Relaxed crystal structures

Nb7Mo5 (P4/mmm), relaxed in r2SCAN:
{"group": "P4/mmm", "cell": {"a": 3.23, "c": 19.425}, "sites": [["Mo", "1a", 0, 0, 0], ["Nb", "2h", 0.5, 0.5, 0.0824], ["Mo", "2g", 0, 0, 0.166], ["Nb", "2h", 0.5, 0.5, 0.2464], ["Nb", "2g", 0, 0, 0.3362], ["Mo", "2h", 0.5, 0.5, 0.4166], ["Nb", "1b", 0, 0, 0.5]]}
